Relaxed structures from a DFT study of an adlayer of Cp on Pt(111)

They can include metastable forms and reference structures, such as a clean host or a free molecule. Learned potentials proposed many of the starting structures, and made any amorphous part.

A slab (C15H15Pt76), relaxed in rev-vdW-DF2 with the first 38 atoms held:
106
Lattice="12.1874 0 0 -6.0937 10.5546 0 0 0 25" pbc="T T F"
Pt 0 0 6
Pt 4.811 0.555 6
Pt 9.622 1.111 6
Pt 2.245 1.667 6
Pt 7.056 2.222 6
Pt -0.321 2.777 6
Pt 4.49 3.333 6
Pt 9.301 3.889 6
Pt 1.924 4.444 6
Pt 6.735 5 6
Pt -0.641 5.555 6
Pt 4.169 6.111 6
Pt -3.207 6.666 6
Pt 1.604 7.222 6
Pt 6.414 7.777 6
Pt -0.962 8.333 6
Pt 3.849 8.888 6
Pt -3.528 9.444 6
Pt 1.283 9.999 6
Pt 3.207 0.37 8.283
Pt 8.018 0.926 8.283
Pt 0.641 1.481 8.283
Pt 5.452 2.037 8.283
Pt 10.263 2.592 8.283
Pt 2.886 3.148 8.283
Pt 7.697 3.703 8.283
Pt 0.321 4.259 8.283
Pt 5.132 4.814 8.283
Pt -2.245 5.37 8.283
Pt 2.566 5.925 8.283
Pt 7.377 6.481 8.283
Pt 0 7.036 8.283
Pt 4.811 7.592 8.283
Pt -2.566 8.147 8.283
Pt 2.245 8.703 8.283
Pt -5.132 9.258 8.283
Pt -0.321 9.814 8.283
Pt 4.49 10.369 8.283
Pt 1.618 0.168 10.536
Pt 6.407 0.744 10.534
Pt 8.702 2.438 10.546
Pt 6.104 3.516 10.515
Pt 3.534 4.646 10.544
Pt -4.162 7.952 10.501
Pt 2.909 10.166 10.533
Pt 11.26 1.327 10.564
Pt 3.85 1.831 10.582
Pt 1.302 2.906 10.618
Pt -1.242 4.075 10.572
Pt 8.38 5.163 10.553
Pt 0.958 5.74 10.576
Pt 5.738 6.277 10.555
Pt -1.57 6.861 10.588
Pt 3.189 7.404 10.57
Pt 0.616 8.496 10.595
Pt 5.415 9.062 10.56
Pt -1.908 9.632 10.56
Pt 9.635 1.082 12.768
Pt 7.121 2.264 12.798
Pt 4.543 3.365 12.794
Pt 1.979 4.387 12.766
Pt 6.772 4.99 12.812
Pt -3.217 6.675 12.789
Pt 6.459 7.739 12.764
Pt -3.58 9.385 12.815
Pt 1.323 10.028 12.753
Pt -6.07 10.526 12.782
Pt 4.955 0.657 12.945
Pt -0.621 5.587 12.914
Pt 1.565 7.238 12.909
Pt 2.318 1.545 13.04
Pt -0.24 2.726 13.017
Pt 9.312 3.896 12.987
Pt 4.202 6.082 12.989
Pt -1.038 8.402 13.025
Pt 3.883 8.902 12.992
C -3.154 9.679 14.821
C 2.9 0.636 14.917
C -0.866 4.963 14.909
C 2.23 7.308 14.902
C -1.711 9.215 14.909
C 4.313 1.046 15.028
C -1.087 2.584 15.035
C 9.744 3.173 15.029
C -0.137 3.661 14.995
C -2.311 4.6 14.991
C 3.248 6.221 14.985
C 4.562 6.795 15.03
C 4.416 8.267 15.03
C 3.015 8.575 14.986
C -0.924 10.461 15.019
H 3.004 5.221 15.343
H 0.116 10.482 15.346
H -0.89 1.589 15.437
H 4.622 2.041 15.352
H 8.872 2.638 15.407
H 0.881 3.593 15.38
H 9.122 5.299 15.352
H 5.448 6.297 15.425
H 5.19 8.928 15.42
H -3.89 9.121 15.412
H 2.581 9.505 15.356
H 1.342 7.223 15.542
H 2.17 1.08 15.61
H -0.516 5.781 15.552
H -1.488 8.397 15.609

A slab (C20H20Pt76), relaxed in rev-vdW-DF2 with the first 38 atoms held:
116
Lattice="12.1874 0 0 -6.0937 10.5546 0 0 0 25" pbc="T T F"
Pt 0 0 6
Pt 4.811 0.555 6
Pt 9.622 1.111 6
Pt 2.245 1.667 6
Pt 7.056 2.222 6
Pt -0.321 2.777 6
Pt 4.49 3.333 6
Pt 9.301 3.889 6
Pt 1.924 4.444 6
Pt 6.735 5 6
Pt -0.641 5.555 6
Pt 4.169 6.111 6
Pt -3.207 6.666 6
Pt 1.604 7.222 6
Pt 6.414 7.777 6
Pt -0.962 8.333 6
Pt 3.849 8.888 6
Pt -3.528 9.444 6
Pt 1.283 9.999 6
Pt 3.207 0.37 8.283
Pt 8.018 0.926 8.283
Pt 0.641 1.481 8.283
Pt 5.452 2.037 8.283
Pt 10.263 2.592 8.283
Pt 2.886 3.148 8.283
Pt 7.697 3.703 8.283
Pt 0.321 4.259 8.283
Pt 5.132 4.814 8.283
Pt -2.245 5.37 8.283
Pt 2.566 5.925 8.283
Pt 7.377 6.481 8.283
Pt 0 7.036 8.283
Pt 4.811 7.592 8.283
Pt -2.566 8.147 8.283
Pt 2.245 8.703 8.283
Pt -5.132 9.258 8.283
Pt -0.321 9.814 8.283
Pt 4.49 10.369 8.283
Pt 1.628 0.227 10.55
Pt 6.083 3.547 10.548
Pt -1.256 4.041 10.549
Pt 3.483 4.634 10.546
Pt 8.336 5.198 10.532
Pt 5.79 6.325 10.529
Pt 6.385 0.754 10.561
Pt 11.21 1.297 10.552
Pt 3.86 1.835 10.551
Pt 8.604 2.365 10.575
Pt 1.287 2.966 10.647
Pt 0.969 5.761 10.554
Pt -1.631 6.828 10.595
Pt 3.208 7.487 10.575
Pt -4.161 7.951 10.55
Pt 0.645 8.48 10.568
Pt 5.5 9.068 10.603
Pt -1.856 9.593 10.584
Pt 2.929 10.201 10.568
Pt 9.228 3.889 12.714
Pt 4.21 6.167 12.708
Pt -3.486 9.408 12.719
Pt 1.293 10.008 12.719
Pt 0.154 0.045 12.834
Pt 4.425 3.455 12.81
Pt -0.695 5.431 12.839
Pt 6.703 4.982 12.854
Pt 4.835 0.308 12.98
Pt 9.399 1.238 12.974
Pt 2.372 1.729 12.98
Pt 6.824 2.255 13.024
Pt -0.343 2.681 12.959
Pt 1.838 4.531 12.964
Pt -3.186 6.648 12.994
Pt 1.843 7.375 12.972
Pt 6.417 7.806 13.002
Pt -0.834 8.112 13.049
Pt 4.01 9.116 13.067
C 11.823 0.368 14.82
C 4.467 2.893 14.809
C -0.18 5.758 14.824
C -0.731 1.837 14.875
C 3.343 1.876 14.885
C 5.794 2.164 14.912
C 1.261 5.286 14.88
C 6.949 5.521 14.87
C -0.199 7.275 14.926
C 4.464 10.089 14.938
C 9.467 0.524 15.049
C 4.019 0.569 15.016
C 5.437 0.735 15.036
C 9.982 1.853 15.003
C 8.397 5.856 14.972
C 2.062 6.519 15.005
C 6.244 6.827 14.975
C -3.636 7.278 15.038
C 1.22 7.67 15.035
C 7.206 7.884 15.042
H 9.423 2.73 15.334
H 9.134 5.136 15.325
H 3.1 6.514 15.337
H 5.221 6.906 15.339
H 8.469 0.273 15.408
H 4.349 3.797 15.422
H 1.538 8.645 15.405
H -2.59 10.225 15.358
H 0.037 10.533 15.404
H 0.484 0.091 15.459
H 6.575 4.696 15.488
H -0.885 5.216 15.467
H -2.78 7.795 15.463
H 7.026 8.861 15.479
H 2.513 2.092 15.575
H -0.157 2.47 15.57
H 6.542 2.562 15.615
H 1.492 4.457 15.566
H -0.886 7.719 15.661
H 4.474 9.252 15.653

A slab (C20H20Pt76), relaxed in rev-vdW-DF2 with the first 38 atoms held:
116
Lattice="12.1874 0 0 -6.0937 10.5546 0 0 0 25" pbc="T T F"
Pt 0 0 6
Pt 4.811 0.555 6
Pt 9.622 1.111 6
Pt 2.245 1.667 6
Pt 7.056 2.222 6
Pt -0.321 2.777 6
Pt 4.49 3.333 6
Pt 9.301 3.889 6
Pt 1.924 4.444 6
Pt 6.735 5 6
Pt -0.641 5.555 6
Pt 4.169 6.111 6
Pt -3.207 6.666 6
Pt 1.604 7.222 6
Pt 6.414 7.777 6
Pt -0.962 8.333 6
Pt 3.849 8.888 6
Pt -3.528 9.444 6
Pt 1.283 9.999 6
Pt 3.207 0.37 8.283
Pt 8.018 0.926 8.283
Pt 0.641 1.481 8.283
Pt 5.452 2.037 8.283
Pt 10.263 2.592 8.283
Pt 2.886 3.148 8.283
Pt 7.697 3.703 8.283
Pt 0.321 4.259 8.283
Pt 5.132 4.814 8.283
Pt -2.245 5.37 8.283
Pt 2.566 5.925 8.283
Pt 7.377 6.481 8.283
Pt 0 7.036 8.283
Pt 4.811 7.592 8.283
Pt -2.566 8.147 8.283
Pt 2.245 8.703 8.283
Pt -5.132 9.258 8.283
Pt -0.321 9.814 8.283
Pt 4.49 10.369 8.283
Pt 1.638 0.224 10.544
Pt 5.78 6.297 10.514
Pt -4.152 7.944 10.518
Pt 6.39 0.758 10.563
Pt 11.21 1.288 10.556
Pt 3.866 1.837 10.551
Pt 8.608 2.373 10.607
Pt 1.279 2.963 10.64
Pt 6.087 3.542 10.573
Pt -1.283 4.017 10.568
Pt 3.484 4.631 10.554
Pt 8.321 5.183 10.576
Pt 0.958 5.752 10.551
Pt -1.623 6.806 10.573
Pt 3.202 7.479 10.574
Pt 0.643 8.479 10.571
Pt 5.498 9.059 10.566
Pt -1.853 9.586 10.575
Pt 2.925 10.203 10.566
Pt 4.22 6.193 12.723
Pt -3.488 9.368 12.719
Pt 1.297 10.008 12.716
Pt 4.413 3.453 12.83
Pt 9.172 3.924 12.805
Pt -0.718 5.404 12.825
Pt -5.938 10.529 12.801
Pt 1.841 4.525 12.944
Pt 6.475 7.746 12.903
Pt 4.837 0.289 12.958
Pt 9.41 1.24 12.989
Pt 2.368 1.703 12.952
Pt 6.822 2.263 13.049
Pt -0.327 2.634 12.976
Pt 6.658 5.01 12.971
Pt -3.184 6.678 12.98
Pt 1.822 7.369 12.964
Pt -0.859 8.082 13.04
Pt 4.019 9.059 13.024
C 11.851 0.229 14.805
C 4.429 2.843 14.818
C -0.166 5.699 14.807
C 6.917 7.119 14.848
C -0.656 1.71 14.884
C 3.311 1.821 14.869
C 5.757 2.117 14.92
C 1.286 5.273 14.861
C -0.241 7.207 14.921
C 4.466 9.998 14.907
C 3.99 0.516 14.992
C 9.499 0.466 15.037
C 5.407 0.686 15.022
C 10.062 1.778 15.023
C 6.504 5.679 15.018
C 2.049 6.532 14.994
C -3.776 7.072 15.024
C 1.163 7.651 15.033
H 5.471 5.479 15.321
H 3.088 6.565 15.327
H -3.263 7.994 15.316
H -2.619 10.168 15.323
H 8.498 0.24 15.406
H 9.543 2.673 15.373
H -0.851 5.109 15.424
H 1.449 8.637 15.401
H -5.585 10.427 15.409
H 0.007 10.484 15.39
H 4.303 3.728 15.453
H 1.541 4.451 15.547
H 6.385 7.848 15.486
H 2.473 2.025 15.553
H -0.049 2.321 15.569
H 6.49 2.505 15.637
H -0.975 7.629 15.623
H 4.447 9.145 15.601
C 7.598 5.025 15.736
C 8.699 5.834 15.744
H 7.554 4.022 16.157
H -2.525 5.586 16.182

A slab (C20H20Pt76), relaxed in rev-vdW-DF2 with the first 38 atoms held:
116
Lattice="12.1874 0 0 -6.0937 10.5546 0 0 0 25" pbc="T T F"
Pt 0 0 6
Pt 4.811 0.555 6
Pt 9.622 1.111 6
Pt 2.245 1.667 6
Pt 7.056 2.222 6
Pt -0.321 2.777 6
Pt 4.49 3.333 6
Pt 9.301 3.889 6
Pt 1.924 4.444 6
Pt 6.735 5 6
Pt -0.641 5.555 6
Pt 4.169 6.111 6
Pt -3.207 6.666 6
Pt 1.604 7.222 6
Pt 6.414 7.777 6
Pt -0.962 8.333 6
Pt 3.849 8.888 6
Pt -3.528 9.444 6
Pt 1.283 9.999 6
Pt 3.207 0.37 8.283
Pt 8.018 0.926 8.283
Pt 0.641 1.481 8.283
Pt 5.452 2.037 8.283
Pt 10.263 2.592 8.283
Pt 2.886 3.148 8.283
Pt 7.697 3.703 8.283
Pt 0.321 4.259 8.283
Pt 5.132 4.814 8.283
Pt -2.245 5.37 8.283
Pt 2.566 5.925 8.283
Pt 7.377 6.481 8.283
Pt 0 7.036 8.283
Pt 4.811 7.592 8.283
Pt -2.566 8.147 8.283
Pt 2.245 8.703 8.283
Pt -5.132 9.258 8.283
Pt -0.321 9.814 8.283
Pt 4.49 10.369 8.283
Pt 1.589 0.19 10.54
Pt 6.403 0.736 10.5
Pt 3.838 1.835 10.544
Pt 0.673 8.482 10.518
Pt -1.925 9.64 10.547
Pt 11.219 1.304 10.562
Pt 8.7 2.439 10.589
Pt 1.238 2.971 10.592
Pt 6.044 3.555 10.562
Pt 3.494 4.585 10.576
Pt 8.314 5.185 10.559
Pt 0.959 5.733 10.556
Pt 5.79 6.293 10.554
Pt -1.604 6.787 10.554
Pt 3.198 7.446 10.586
Pt -4.139 8.006 10.572
Pt 5.481 9.024 10.569
Pt 2.945 10.21 10.551
Pt -1.277 4.075 10.726
Pt 6.992 2.227 12.719
Pt 4.134 6.112 12.728
Pt -0.921 8.301 12.71
Pt 1.314 9.967 12.72
Pt 2.149 1.664 12.822
Pt -3.173 6.788 12.817
Pt 6.13 10.468 12.801
Pt 4.936 0.458 12.908
Pt 1.878 4.42 12.906
Pt 9.433 1.209 12.965
Pt 4.338 3.192 13.01
Pt 9.16 4.083 13.032
Pt 6.499 4.876 12.966
Pt -0.66 5.492 13.046
Pt 1.673 7.263 12.97
Pt 6.477 7.704 12.969
Pt 3.939 8.925 12.99
Pt -3.486 9.539 13.011
Pt -0.419 2.607 13.055
C 11.725 0.093 14.804
C 2.681 1.438 14.817
C -3.699 6.501 14.802
C -0.782 1.573 14.923
C 3.976 2.228 14.899
C 1.584 4.974 14.916
C 8.565 4.988 14.911
C 7.039 6.931 14.874
C 4.344 9.852 14.878
C -3.094 10.509 14.896
C 9.376 0.315 15.001
C 5.034 1.201 14.989
C 9.931 1.627 15.043
C 7.159 4.549 15.033
C 0.097 5.061 15.036
C 6.277 5.672 15.008
C -0.294 6.439 15.041
C 2.055 6.388 14.966
C 0.924 7.27 15.007
C -1.624 10.448 14.994
H 8.357 0.074 15.312
H 6.057 1.419 15.299
H 5.238 5.635 15.34
H 3.055 6.66 15.306
H -1.087 9.551 15.305
H 1.859 1.794 15.448
H 9.398 2.495 15.427
H 6.876 3.56 15.394
H -3.026 7.083 15.443
H 0.947 8.287 15.401
H -5.725 10.276 15.413
H 2.104 4.245 15.55
H -0.493 4.263 15.484
H -1.226 6.814 15.453
H 4.016 3.062 15.617
H 9.294 4.588 15.632
H 6.794 7.751 15.567
H 4.321 9.003 15.579
H -3.675 9.897 15.604
H -0.19 2.146 15.652

A slab (C20H20Pt76), relaxed in rev-vdW-DF2 with the first 38 atoms held:
116
Lattice="12.1874 0 0 -6.0937 10.5546 0 0 0 25" pbc="T T F"
Pt 0 0 6
Pt 4.811 0.555 6
Pt 9.622 1.111 6
Pt 2.245 1.667 6
Pt 7.056 2.222 6
Pt -0.321 2.777 6
Pt 4.49 3.333 6
Pt 9.301 3.889 6
Pt 1.924 4.444 6
Pt 6.735 5 6
Pt -0.641 5.555 6
Pt 4.169 6.111 6
Pt -3.207 6.666 6
Pt 1.604 7.222 6
Pt 6.414 7.777 6
Pt -0.962 8.333 6
Pt 3.849 8.888 6
Pt -3.528 9.444 6
Pt 1.283 9.999 6
Pt 3.207 0.37 8.283
Pt 8.018 0.926 8.283
Pt 0.641 1.481 8.283
Pt 5.452 2.037 8.283
Pt 10.263 2.592 8.283
Pt 2.886 3.148 8.283
Pt 7.697 3.703 8.283
Pt 0.321 4.259 8.283
Pt 5.132 4.814 8.283
Pt -2.245 5.37 8.283
Pt 2.566 5.925 8.283
Pt 7.377 6.481 8.283
Pt 0 7.036 8.283
Pt 4.811 7.592 8.283
Pt -2.566 8.147 8.283
Pt 2.245 8.703 8.283
Pt -5.132 9.258 8.283
Pt -0.321 9.814 8.283
Pt 4.49 10.369 8.283
Pt 1.6 0.189 10.54
Pt 6.399 0.741 10.516
Pt 3.846 1.845 10.546
Pt 8.674 2.406 10.53
Pt 5.776 6.314 10.532
Pt 0.656 8.48 10.523
Pt 11.223 1.294 10.552
Pt 1.257 2.972 10.585
Pt 6.047 3.559 10.556
Pt 3.5 4.601 10.577
Pt 8.302 5.207 10.569
Pt 0.96 5.745 10.557
Pt -1.624 6.786 10.584
Pt 3.195 7.452 10.601
Pt -4.131 8.003 10.61
Pt 5.485 9.031 10.572
Pt -1.925 9.641 10.552
Pt 2.936 10.196 10.553
Pt -1.254 4.074 10.651
Pt 7.01 2.299 12.746
Pt 4.171 6.111 12.744
Pt -0.95 8.306 12.728
Pt 1.303 9.961 12.722
Pt 2.179 1.69 12.812
Pt 9.198 3.959 12.807
Pt -6.042 10.479 12.805
Pt 4.957 0.495 12.908
Pt 9.44 1.173 12.927
Pt 1.886 4.441 12.898
Pt 6.587 4.965 12.942
Pt -0.402 2.627 13.008
Pt 4.388 3.252 13.006
Pt -0.685 5.505 13.027
Pt -3.189 6.745 12.95
Pt 1.686 7.267 12.972
Pt 6.462 7.717 12.965
Pt 3.942 8.943 13.011
Pt -3.478 9.552 13.016
C 11.728 0.141 14.803
C 2.702 1.487 14.807
C 3.02 0.005 14.893
C -0.775 1.623 14.892
C 3.994 2.28 14.892
C 1.558 4.984 14.907
C 6.92 6.989 14.888
C 4.342 9.907 14.888
C 9.377 0.379 14.991
C 5.053 1.256 14.987
C 9.941 1.689 15.002
C 0.069 5.083 15.015
C 6.423 5.576 15
C 2.042 6.391 14.969
C -0.309 6.467 15.024
C -3.771 6.85 15.024
C 0.919 7.284 15.001
C -1.603 10.5 14.992
H 8.359 0.148 15.308
H 6.074 1.485 15.296
H 9.409 2.581 15.338
H 5.388 5.396 15.308
H 3.044 6.648 15.316
H -1.066 9.606 15.31
H 1.875 1.845 15.432
H -1.241 6.856 15.425
H -3.218 7.705 15.43
H 0.947 8.3 15.395
H -5.727 10.331 15.423
H 2.065 4.247 15.543
H -0.526 4.289 15.465
H 6.437 7.731 15.549
H -0.182 2.208 15.61
H 4.034 3.117 15.605
C 7.503 4.78 15.561
C 8.663 5.516 15.573
H 4.312 9.067 15.599
H -3.658 9.958 15.606
H 7.399 3.738 15.863
H -2.554 5.154 15.909

A slab (C25H25Pt76), relaxed in rev-vdW-DF2 with the first 38 atoms held:
126
Lattice="12.1874 0 0 -6.0937 10.5546 0 0 0 25" pbc="T T F"
Pt 0 0 6
Pt 4.811 0.555 6
Pt 9.622 1.111 6
Pt 2.245 1.667 6
Pt 7.056 2.222 6
Pt -0.321 2.777 6
Pt 4.49 3.333 6
Pt 9.301 3.889 6
Pt 1.924 4.444 6
Pt 6.735 5 6
Pt -0.641 5.555 6
Pt 4.169 6.111 6
Pt -3.207 6.666 6
Pt 1.604 7.222 6
Pt 6.414 7.777 6
Pt -0.962 8.333 6
Pt 3.849 8.888 6
Pt -3.528 9.444 6
Pt 1.283 9.999 6
Pt 3.207 0.37 8.283
Pt 8.018 0.926 8.283
Pt 0.641 1.481 8.283
Pt 5.452 2.037 8.283
Pt 10.263 2.592 8.283
Pt 2.886 3.148 8.283
Pt 7.697 3.703 8.283
Pt 0.321 4.259 8.283
Pt 5.132 4.814 8.283
Pt -2.245 5.37 8.283
Pt 2.566 5.925 8.283
Pt 7.377 6.481 8.283
Pt 0 7.036 8.283
Pt 4.811 7.592 8.283
Pt -2.566 8.147 8.283
Pt 2.245 8.703 8.283
Pt -5.132 9.258 8.283
Pt -0.321 9.814 8.283
Pt 4.49 10.369 8.283
Pt 1.591 0.181 10.523
Pt 8.666 2.388 10.522
Pt 6.099 3.527 10.521
Pt 3.531 4.625 10.536
Pt 0.939 5.728 10.536
Pt -1.606 6.857 10.544
Pt 3.242 7.415 10.549
Pt 0.627 8.539 10.548
Pt 6.396 0.717 10.585
Pt 11.187 1.296 10.585
Pt 3.886 1.851 10.623
Pt 1.285 2.922 10.55
Pt -1.264 4.09 10.57
Pt 8.329 5.217 10.575
Pt 5.759 6.303 10.59
Pt -4.163 7.943 10.561
Pt 5.441 9.109 10.618
Pt -1.907 9.655 10.584
Pt 2.891 10.178 10.566
Pt 1.608 7.221 12.722
Pt 7.034 2.215 12.752
Pt 9.251 3.827 12.763
Pt 1.917 4.406 12.772
Pt 6.388 7.822 12.841
Pt -3.534 9.459 12.757
Pt 0 0.054 12.94
Pt 2.322 1.639 12.878
Pt -0.367 2.774 12.863
Pt 4.521 3.379 12.906
Pt 6.746 5 12.892
Pt -0.637 5.517 12.935
Pt 4.087 6.13 12.932
Pt -0.949 8.365 12.875
Pt 1.321 9.989 12.893
Pt 9.565 1.123 13.02
Pt -3.253 6.671 12.957
Pt 3.873 8.866 13.009
Pt 4.812 0.584 13.166
C 0.412 0.969 14.8
C 4.88 4.22 14.803
C 2.069 10.028 14.822
C 1.866 1.218 14.924
C -0.188 2.342 14.935
C -0.476 6.408 14.927
C -2.643 7.363 14.941
C -1.191 7.708 14.858
C 6.294 4.709 14.956
C -1.438 5.348 14.968
C 4.055 5.448 14.991
C -2.779 5.939 14.976
C 3.138 8.988 15.023
C 8.885 0.771 15.081
H -0.278 10.192 15.08
H 2.503 0.391 15.21
C 5.079 0.416 15.309
H 8.296 1.66 15.314
H -1.211 2.435 15.301
H 7.049 3.992 15.3
H 3.003 5.341 15.275
H 0.547 6.341 15.299
H 2.781 7.978 15.251
H -3.397 8.056 15.312
H 0.014 0.175 15.444
H 4.64 3.355 15.435
H -1.278 4.359 15.378
H 8.57 5.39 15.387
H 6.507 2.145 15.541
C 2.042 2.517 15.54
C 0.85 3.189 15.528
H -0.826 8.484 15.536
H 1.231 9.864 15.522
C 6.203 5.996 15.647
C 4.901 6.403 15.686
H 2.98 2.882 15.944
H 0.699 4.195 15.914
C 9.933 0.398 16.029
C 5.736 1.541 16.005
C 4.073 9.615 15.964
H 7.04 6.557 16.06
H 4.541 7.309 16.149
H -2.582 9.565 16.225
C -1.96 10.447 16.333
H 4.859 9.104 16.521
H 10.462 1.089 16.682
C 5.255 1.655 17.274
C 4.261 0.615 17.48
H 5.577 2.38 18.022
H 3.738 0.423 18.417

A slab (C25H25Pt76), relaxed in rev-vdW-DF2 with the first 38 atoms held:
126
Lattice="12.1874 0 0 -6.0937 10.5546 0 0 0 25" pbc="T T F"
Pt 0 0 6
Pt 4.811 0.555 6
Pt 9.622 1.111 6
Pt 2.245 1.667 6
Pt 7.056 2.222 6
Pt -0.321 2.777 6
Pt 4.49 3.333 6
Pt 9.301 3.889 6
Pt 1.924 4.444 6
Pt 6.735 5 6
Pt -0.641 5.555 6
Pt 4.169 6.111 6
Pt -3.207 6.666 6
Pt 1.604 7.222 6
Pt 6.414 7.777 6
Pt -0.962 8.333 6
Pt 3.849 8.888 6
Pt -3.528 9.444 6
Pt 1.283 9.999 6
Pt 3.207 0.37 8.283
Pt 8.018 0.926 8.283
Pt 0.641 1.481 8.283
Pt 5.452 2.037 8.283
Pt 10.263 2.592 8.283
Pt 2.886 3.148 8.283
Pt 7.697 3.703 8.283
Pt 0.321 4.259 8.283
Pt 5.132 4.814 8.283
Pt -2.245 5.37 8.283
Pt 2.566 5.925 8.283
Pt 7.377 6.481 8.283
Pt 0 7.036 8.283
Pt 4.811 7.592 8.283
Pt -2.566 8.147 8.283
Pt 2.245 8.703 8.283
Pt -5.132 9.258 8.283
Pt -0.321 9.814 8.283
Pt 4.49 10.369 8.283
Pt 3.838 1.851 10.544
Pt -1.261 4.052 10.499
Pt 3.562 4.609 10.53
Pt 8.345 5.236 10.501
Pt 0.977 5.736 10.483
Pt 3.242 7.414 10.54
Pt 0.656 8.554 10.514
Pt 6.459 0.744 10.608
Pt 11.24 1.28 10.565
Pt 8.65 2.388 10.581
Pt 1.264 2.923 10.558
Pt 6.114 3.484 10.557
Pt 5.75 6.347 10.575
Pt -1.633 6.891 10.563
Pt -4.208 8.006 10.569
Pt -1.952 9.614 10.601
Pt 2.892 10.194 10.645
Pt 1.6 0.184 10.715
Pt 5.417 9.111 10.667
Pt 4.836 0.562 12.745
Pt 9.333 3.965 12.712
Pt 1.873 4.448 12.749
Pt 6.772 5.048 12.724
Pt -0.653 5.562 12.739
Pt 1.64 7.144 12.709
Pt 9.724 1.206 12.925
Pt 4.663 3.292 12.876
Pt -3.176 6.706 12.907
Pt 6.351 7.85 12.922
Pt -0.787 8.316 12.898
Pt 2.268 1.779 12.992
Pt -0.31 2.863 12.973
Pt 4.147 6.022 12.955
Pt -3.494 9.528 13.038
Pt 1.335 10.189 13.002
Pt -0.031 0.052 13.097
Pt 3.745 8.806 13.058
Pt 7.166 2.356 13.151
C 1.531 7.504 14.735
C 10.453 1.434 14.848
C 2.691 2.823 14.83
C 2.354 4.289 14.752
C 3.638 5.091 14.847
C 0.209 8.214 14.81
C 4.145 2.77 14.925
C 6.975 8.022 14.929
C 2.65 8.502 14.908
C -0.965 2.719 15.023
C 4.7 4.082 14.95
C 7.82 6.831 14.966
C -2.98 7.193 14.981
C -2.925 8.674 15.031
C -4.26 9.171 15.019
C 0.548 9.63 14.991
H 8.2 1.753 15.124
C 1.962 9.793 15.066
C 11.464 0.368 15.158
H 4.668 1.876 15.24
H -1.537 3.635 15.192
H 8.793 4.325 15.213
H 7.435 5.854 15.234
C 7.45 2.516 15.331
H 5.704 4.319 15.294
H 1.495 4.629 15.342
H 1.6 6.571 15.296
H -0.178 10.364 15.326
H -2.201 6.556 15.405
H -2.089 9.231 15.447
H 4.978 9.939 15.44
H 8.538 0.077 15.549
H 2.116 2.191 15.511
H 3.673 5.936 15.548
H -0.534 7.767 15.48
H 6.066 8.031 15.543
H -4.519 10.124 15.454
H 9.633 1.409 15.583
H 3.447 8.251 15.623
C 8.061 3.775 15.801
C 0.148 1.032 16.148
C 0.009 2.382 16.063
C 6.594 2.105 16.465
H 6.056 1.167 16.558
H 0.518 3.114 16.69
H 0.779 0.52 16.877
C 7.602 4.078 17.052
C 6.699 3.023 17.471
H 7.888 4.941 17.654
H 6.226 2.954 18.45

A slab (C25H25Pt76), relaxed in rev-vdW-DF2 with the first 38 atoms held:
126
Lattice="12.1874 0 0 -6.0937 10.5546 0 0 0 25" pbc="T T F"
Pt 0 0 6
Pt 4.811 0.555 6
Pt 9.622 1.111 6
Pt 2.245 1.667 6
Pt 7.056 2.222 6
Pt -0.321 2.777 6
Pt 4.49 3.333 6
Pt 9.301 3.889 6
Pt 1.924 4.444 6
Pt 6.735 5 6
Pt -0.641 5.555 6
Pt 4.169 6.111 6
Pt -3.207 6.666 6
Pt 1.604 7.222 6
Pt 6.414 7.777 6
Pt -0.962 8.333 6
Pt 3.849 8.888 6
Pt -3.528 9.444 6
Pt 1.283 9.999 6
Pt 3.207 0.37 8.283
Pt 8.018 0.926 8.283
Pt 0.641 1.481 8.283
Pt 5.452 2.037 8.283
Pt 10.263 2.592 8.283
Pt 2.886 3.148 8.283
Pt 7.697 3.703 8.283
Pt 0.321 4.259 8.283
Pt 5.132 4.814 8.283
Pt -2.245 5.37 8.283
Pt 2.566 5.925 8.283
Pt 7.377 6.481 8.283
Pt 0 7.036 8.283
Pt 4.811 7.592 8.283
Pt -2.566 8.147 8.283
Pt 2.245 8.703 8.283
Pt -5.132 9.258 8.283
Pt -0.321 9.814 8.283
Pt 4.49 10.369 8.283
Pt 1.61 0.224 10.528
Pt 8.652 2.419 10.538
Pt 3.531 4.637 10.548
Pt 3.218 7.412 10.502
Pt -4.147 7.941 10.513
Pt 5.484 9.136 10.523
Pt 2.869 10.208 10.516
Pt 6.421 0.76 10.598
Pt 11.2 1.342 10.583
Pt 3.824 1.856 10.575
Pt 6.091 3.496 10.573
Pt -1.246 4.078 10.598
Pt 8.29 5.19 10.575
Pt 0.952 5.689 10.607
Pt 5.763 6.294 10.555
Pt -1.586 6.823 10.558
Pt 0.615 8.537 10.568
Pt -1.889 9.604 10.556
Pt 1.294 2.962 10.695
Pt 1.634 7.265 12.725
Pt 3.879 8.987 12.748
Pt -3.527 9.448 12.726
Pt 4.832 0.551 12.835
Pt 4.507 3.269 12.842
Pt 9.289 3.901 12.751
Pt 6.458 7.882 12.767
Pt 0.003 0.075 12.882
Pt 9.563 1.114 12.903
Pt 4.212 6.329 12.857
Pt -3.268 6.661 12.867
Pt 1.292 9.978 12.923
Pt 7.087 2.292 12.988
Pt -0.316 2.785 13.039
Pt 2.085 4.474 12.995
Pt 6.649 5 12.996
Pt -0.583 5.502 12.992
Pt -0.949 8.336 12.992
Pt 2.31 1.598 13.062
C 0.282 0.705 14.841
C 8.75 0.935 14.838
C 4.431 3.941 14.807
C 3.145 4.731 14.861
C 5.597 4.899 14.884
C 3.566 6.14 14.932
C -2.649 6.716 14.877
C 7.799 2.08 15.033
C -1.657 5.609 14.964
C -0.331 6.155 15.025
C 4.988 6.235 14.975
C -0.451 7.625 15.029
C -1.842 7.965 14.98
C 1.785 10.272 14.986
C 1.751 0.912 15.072
C -0.296 2.081 15.084
H 2.37 0.034 15.28
H 8.2 3.056 15.328
H -1.928 4.612 15.31
H 2.912 6.949 15.259
H 5.533 7.129 15.278
H 2.277 9.347 15.313
H 10.848 2.179 15.386
H 4.465 3.051 15.438
H 0.336 8.244 15.446
H -2.267 8.893 15.362
H 5.917 10.427 15.403
H 9.638 0.911 15.489
H 0.53 5.655 15.466
H -3.563 6.647 15.482
H 2.386 4.396 15.573
H 6.417 4.668 15.576
C 6.67 0.168 15.682
C 6.639 1.533 15.722
C 1.859 2.078 15.937
C 0.679 2.765 15.928
H -0.199 10.077 16.091
H 5.858 2.131 16.185
H 2.762 2.356 16.479
H 0.472 3.692 16.463
H -4.85 9.085 16.986
H 4.719 9.761 17.183
C 6.524 8.41 17.252
C 5.137 8.769 17.35
C 6.653 7.056 17.612
H 7.583 6.492 17.679
C 4.428 7.639 17.765
C 5.362 6.568 17.925
H 3.359 7.585 17.968
H 5.124 5.562 18.27
